Relaxed structures: I41/amd Sn(100) on Cmcm TiSi2(001)

6 cells of Sn(100) on 5 of TiSi2(001), with [011] along [1-10]; the film is strained by +5.0% and +1.6% in the plane and −3.5% along its normal. The learned potential PET-MAD placed the film on the substrate, for up to three pairs of terminations. DFT then relaxed up to 6 Å on each side of the interface, with the rest of the substrate held and the rest of the film rigid, and the same atoms of each slab alone.

The interface (Si70Sn48Ti35), relaxed in r2SCAN+rVV10:
153
Lattice="-1.7612 6.7505 0 -15.8508 -6.7505 0 0 0 34.56" pbc="T T F"
Si -15.85 0.593 6.575
Si -12.328 0.593 6.575
Si -8.806 0.593 6.575
Si -5.283 0.593 6.575
Si -1.761 0.593 6.575
Si -15.851 -3.376 6.726
Si -12.329 -3.376 6.726
Si -8.806 -3.376 6.726
Si -7.045 3.375 6.726
Si -3.523 3.375 6.726
Ti -14.088 -1.375 6.775
Ti -10.565 -1.375 6.775
Ti -7.043 -1.375 6.775
Ti -3.521 -1.375 6.775
Ti -1.759 5.375 6.775
Si -14.086 -3.363 8.433
Si -10.564 -3.363 8.433
Si -8.802 3.388 8.433
Si -5.28 3.388 8.433
Si -1.758 3.388 8.433
Ti -15.85 -5.376 8.459
Si -15.85 -0.788 8.492
Si -12.328 -0.788 8.492
Si -8.805 -0.788 8.492
Si -5.283 -0.788 8.492
Ti -14.089 1.374 8.459
Ti -10.566 1.374 8.459
Ti -7.044 1.374 8.459
Ti -3.521 1.374 8.459
Si -3.522 5.963 8.492
Si -14.09 -5.938 10.245
Si -15.851 -3.383 10.249
Si -12.329 -3.383 10.249
Si -8.806 -3.383 10.249
Si -12.329 0.813 10.245
Si -8.807 0.813 10.245
Si -5.284 0.813 10.245
Si -1.762 0.813 10.245
Si -7.045 3.367 10.249
Si -3.523 3.367 10.249
Ti -14.089 -1.401 10.274
Ti -10.567 -1.401 10.274
Ti -7.044 -1.401 10.274
Ti -3.522 -1.401 10.274
Ti -1.761 5.349 10.274
Ti -15.851 -5.359 12.006
Si -14.09 -3.372 12.006
Si -10.567 -3.371 12.006
Si -15.851 -0.788 12.006
Si -12.328 -0.788 12.006
Si -8.806 -0.788 12.006
Si -5.284 -0.788 12.006
Ti -14.09 1.392 12.006
Ti -10.567 1.392 12.006
Ti -7.045 1.392 12.006
Ti -3.522 1.392 12.006
Si -8.806 3.379 12.006
Si -5.284 3.379 12.006
Si -1.761 3.379 12.006
Si -3.522 5.962 12.006
Si -14.093 -5.967 13.791
Si -15.852 -3.373 13.807
Si -12.335 -3.369 13.79
Si -8.81 -3.377 13.787
Ti -14.088 -1.374 13.782
Ti -10.564 -1.383 13.777
Ti -7.047 -1.39 13.777
Ti -3.524 -1.39 13.794
Si -12.324 0.782 13.782
Si -8.801 0.779 13.784
Si -5.287 0.778 13.796
Si -1.771 0.782 13.797
Si -7.037 3.366 13.799
Si -3.517 3.364 13.809
Ti -1.764 5.372 13.799
Ti -14.082 1.388 15.543
Ti -10.568 1.356 15.546
Ti -15.859 -5.361 15.56
Si -14.082 -3.353 15.612
Si -10.569 -3.365 15.587
Si -15.841 -0.773 15.585
Si -12.322 -0.785 15.569
Si -8.802 -0.774 15.574
Si -5.306 -0.781 15.578
Ti -7.057 1.344 15.574
Ti -3.528 1.364 15.584
Si -8.803 3.373 15.584
Si -5.263 3.359 15.626
Si -1.755 3.376 15.641
Si -3.53 5.971 15.586
Si -8.788 -3.442 17.248
Si -14.069 -5.93 17.339
Si -12.302 -3.381 17.328
Si -15.822 -3.334 17.347
Ti -10.539 -1.377 17.281
Ti -7.056 -1.401 17.321
Ti -3.561 -1.382 17.284
Ti -14.063 -1.346 17.321
Si -7.062 3.302 17.253
Ti -1.763 5.421 17.306
Si -12.303 0.766 17.38
Si -3.509 3.376 17.364
Si -5.358 0.636 17.485
Si -8.811 0.665 17.477
Si -1.842 0.692 17.452
Sn -0.498 1.795 19.644
Sn -9.239 -2.449 19.743
Sn -4.572 2.154 19.7
Sn -11.564 -4.638 19.816
Sn -13.92 -2.751 19.785
Sn -11.659 -0.395 19.771
Sn -15.752 -0.192 19.751
Sn -6.896 4.13 19.791
Sn -2.821 -0.455 19.944
Sn -6.96 -0.203 19.923
Sn -9.198 1.953 19.876
Sn -2.207 4.376 19.956
Sn -10.679 -3.746 22.625
Sn -14.914 -3.552 22.57
Sn -8.342 -1.505 22.577
Sn -12.544 -1.323 22.595
Sn -14.813 0.783 22.644
Sn -5.948 0.818 22.593
Sn -10.206 0.921 22.641
Sn -1.367 1.022 22.591
Sn -3.654 3.002 22.633
Sn -17.139 -1.436 22.718
Sn -7.853 3.157 22.699
Sn -3.753 -1.342 22.753
Sn -16.22 -4.816 25.483
Sn -11.668 -4.673 25.479
Sn -13.872 -2.565 25.483
Sn -9.32 -2.423 25.479
Sn -11.524 -0.315 25.483
Sn -2.718 -0.315 25.483
Sn -15.777 -0.173 25.479
Sn -6.971 -0.173 25.479
Sn -9.175 1.935 25.483
Sn -4.623 2.078 25.479
Sn -6.827 4.185 25.483
Sn -2.275 4.328 25.479
Sn -14.974 -3.619 28.145
Sn -10.558 -3.615 28.138
Sn -17.015 -1.365 28.138
Sn -12.625 -1.369 28.145
Sn -8.21 -1.365 28.138
Sn -3.819 -1.369 28.145
Sn -14.667 0.885 28.138
Sn -10.277 0.881 28.145
Sn -5.861 0.885 28.138
Sn -1.471 0.881 28.145
Sn -7.929 3.131 28.145
Sn -3.513 3.136 28.138

The strained slab of I41/amd Sn(100) alone (Sn48), relaxed in r2SCAN+rVV10:
48
Lattice="-1.7612 6.7505 0 -15.8508 -6.7505 0 0 0 21.6" pbc="T T F"
Sn -16.188 -4.75 6.72
Sn -11.77 -4.733 6.722
Sn -13.84 -2.5 6.72
Sn -9.422 -2.483 6.721
Sn -15.879 -0.233 6.72
Sn -11.491 -0.249 6.721
Sn -7.075 -0.233 6.721
Sn -2.686 -0.25 6.721
Sn -9.143 2.001 6.72
Sn -4.726 2.017 6.721
Sn -6.795 4.251 6.721
Sn -2.377 4.268 6.721
Sn -14.978 -3.588 9.419
Sn -10.633 -3.644 9.42
Sn -17.091 -1.394 9.419
Sn -8.284 -1.394 9.42
Sn -12.63 -1.339 9.419
Sn -3.825 -1.338 9.42
Sn -14.742 0.856 9.42
Sn -10.282 0.912 9.42
Sn -5.936 0.856 9.42
Sn -1.476 0.912 9.419
Sn -3.588 3.107 9.42
Sn -7.934 3.162 9.419
Sn -16.26 -4.815 12.249
Sn -11.708 -4.672 12.244
Sn -13.912 -2.565 12.249
Sn -9.36 -2.422 12.244
Sn -11.564 -0.315 12.249
Sn -2.758 -0.315 12.249
Sn -15.817 -0.172 12.244
Sn -7.011 -0.172 12.244
Sn -9.215 1.935 12.249
Sn -4.663 2.078 12.244
Sn -6.867 4.186 12.249
Sn -2.315 4.328 12.244
Sn -15.014 -3.619 14.911
Sn -10.598 -3.614 14.903
Sn -17.055 -1.364 14.903
Sn -12.665 -1.368 14.911
Sn -8.249 -1.364 14.903
Sn -3.859 -1.368 14.911
Sn -14.707 0.886 14.903
Sn -10.317 0.882 14.911
Sn -5.901 0.886 14.903
Sn -1.511 0.882 14.911
Sn -7.969 3.132 14.911
Sn -3.553 3.136 14.903
